Relaxed structures: Zn2GeTe4

A uniaxial stress strained Zn2GeTe4 along [100]. Positive strain is tensile. Indices refer to the conventional cell of the ordered crystal (I-42m). The atoms and the rest of the lattice relaxed, so that the only stress is the imposed one.

Zn2GeTe4 (I-42m), relaxed in WC (GPAW):
{"group": "I-42m", "cell": {"a": 5.981, "c": 11.533}, "sites": [["Ge", "2a", 0, 0, 0], ["Te", "8i", 0.2342, 0.2342, 0.6162], ["Zn", "4d", 0, 0.5, 0.25]]}

Zn2GeTe4 (I-42m), -1.5% uniaxial strain along [100], relaxed in HSE06 (our DFT code):
{"group": "I222", "cell": {"a": 6.069, "b": 6.167, "c": 11.644}, "sites": [["Ge", "2a", 0, 0, 0], ["Te", "8k", 0.2429, 0.245, 0.6171], ["Zn", "4j", 0, 0.5, 0.2491]]}

Zn2GeTe4 (I-42m), -1.5% uniaxial strain along [100], relaxed in PBEsol (our DFT code):
{"group": "I222", "cell": {"a": 5.91, "b": 6.006, "c": 11.63}, "sites": [["Ge", "2a", 0, 0, 0], ["Te", "8k", 0.233, 0.2351, 0.6164], ["Zn", "4j", 0, 0.5, 0.2493]]}

Zn2GeTe4 (I-42m), -1.5% uniaxial strain along [100], relaxed in r2SCAN (our DFT code):
{"group": "I222", "cell": {"a": 6.028, "b": 6.128, "c": 11.676}, "sites": [["Ge", "2a", 0, 0, 0], ["Te", "8k", 0.2408, 0.2428, 0.6181], ["Zn", "4j", 0, 0.5, 0.2492]]}

Zn2GeTe4 (I-42m), -0.75% uniaxial strain along [100], relaxed in HSE06 (our DFT code):
{"group": "I222", "cell": {"a": 6.115, "b": 6.164, "c": 11.6}, "sites": [["Ge", "2a", 0, 0, 0], ["Te", "8k", 0.2441, 0.2452, 0.6171], ["Zn", "4j", 0, 0.5, 0.2495]]}

Zn2GeTe4 (I-42m), -0.75% uniaxial strain along [100], relaxed in PBEsol (our DFT code):
{"group": "I222", "cell": {"a": 5.955, "b": 6.003, "c": 11.585}, "sites": [["Ge", "2a", 0, 0, 0], ["Te", "8k", 0.2342, 0.2352, 0.6164], ["Zn", "4j", 0, 0.5, 0.2497]]}

Zn2GeTe4 (I-42m), -0.75% uniaxial strain along [100], relaxed in r2SCAN (our DFT code):
{"group": "I222", "cell": {"a": 6.074, "b": 6.123, "c": 11.632}, "sites": [["Ge", "2a", 0, 0, 0], ["Te", "8k", 0.2419, 0.2429, 0.6181], ["Zn", "4j", 0, 0.5, 0.2496]]}

Zn2GeTe4 (I-42m), +0.75% uniaxial strain along [100], relaxed in HSE06 (our DFT code):
{"group": "I222", "cell": {"a": 6.159, "b": 6.208, "c": 11.513}, "sites": [["Ge", "2a", 0, 0, 0], ["Te", "8k", 0.2455, 0.2465, 0.3827], ["Zn", "4j", 0, 0.5, 0.2496]]}

Zn2GeTe4 (I-42m), +0.75% uniaxial strain along [100], relaxed in PBEsol (our DFT code):
{"group": "I222", "cell": {"a": 5.998, "b": 6.045, "c": 11.495}, "sites": [["Ge", "2a", 0, 0, 0], ["Te", "8k", 0.2357, 0.2367, 0.3835], ["Zn", "4j", 0, 0.5, 0.2496]]}

Zn2GeTe4 (I-42m), +0.75% uniaxial strain along [100], relaxed in r2SCAN (our DFT code):
{"group": "I222", "cell": {"a": 6.118, "b": 6.166, "c": 11.544}, "sites": [["Ge", "2a", 0, 0, 0], ["Te", "8k", 0.2432, 0.2441, 0.3818], ["Zn", "4j", 0, 0.5, 0.2496]]}

Zn2GeTe4 (I-42m), +1.5% uniaxial strain along [100], relaxed in HSE06 (our DFT code):
{"group": "I222", "cell": {"a": 6.158, "b": 6.254, "c": 11.47}, "sites": [["Ge", "2a", 0, 0, 0], ["Te", "8k", 0.2456, 0.2477, 0.3826], ["Zn", "4j", 0, 0.5, 0.2491]]}

Zn2GeTe4 (I-42m), +1.5% uniaxial strain along [100], relaxed in PBEsol (our DFT code):
{"group": "I222", "cell": {"a": 5.997, "b": 6.09, "c": 11.45}, "sites": [["Ge", "2a", 0, 0, 0], ["Te", "8k", 0.2359, 0.2379, 0.3835], ["Zn", "4j", 0, 0.5, 0.2493]]}

Zn2GeTe4 (I-42m), +1.5% uniaxial strain along [100], relaxed in r2SCAN (our DFT code):
{"group": "I222", "cell": {"a": 6.116, "b": 6.212, "c": 11.5}, "sites": [["Ge", "2a", 0, 0, 0], ["Te", "8k", 0.2433, 0.2453, 0.3817], ["Zn", "4j", 0, 0.5, 0.2492]]}

Zn2GeTe4 (I-42m), +1.5% uniaxial strain along [100], relaxed in WC (GPAW):
{"group": "I222", "cell": {"a": 5.979, "b": 6.071, "c": 11.442}, "sites": [["Ge", "2a", 0, 0, 0], ["Te", "8k", 0.2347, 0.2367, 0.3837], ["Zn", "4j", 0, 0.5, 0.2493]]}

Zn2GeTe4 (I-42m), +1.5% uniaxial strain along [100], other dimensions held, relaxed in HSE06 (our DFT code):
{"group": "I222", "cell": {"a": 6.161, "b": 6.254, "c": 11.557}, "sites": [["Ge", "2a", 0, 0, 0], ["Te", "8k", 0.2462, 0.2482, 0.3823], ["Zn", "4j", 0, 0.5, 0.2491]]}

Zn2GeTe4 (I-42m), +1.5% uniaxial strain along [100], other dimensions held, relaxed in PBEsol (our DFT code):
{"group": "I222", "cell": {"a": 6.0, "b": 6.09, "c": 11.54}, "sites": [["Ge", "2a", 0, 0, 0], ["Te", "8k", 0.2365, 0.2385, 0.3831], ["Zn", "4j", 0, 0.5, 0.2493]]}

Zn2GeTe4 (I-42m), +1.5% uniaxial strain along [100], other dimensions held, relaxed in r2SCAN (our DFT code):
{"group": "I222", "cell": {"a": 6.12, "b": 6.212, "c": 11.588}, "sites": [["Ge", "2a", 0, 0, 0], ["Te", "8k", 0.2439, 0.2458, 0.3814], ["Zn", "4j", 0, 0.5, 0.2492]]}
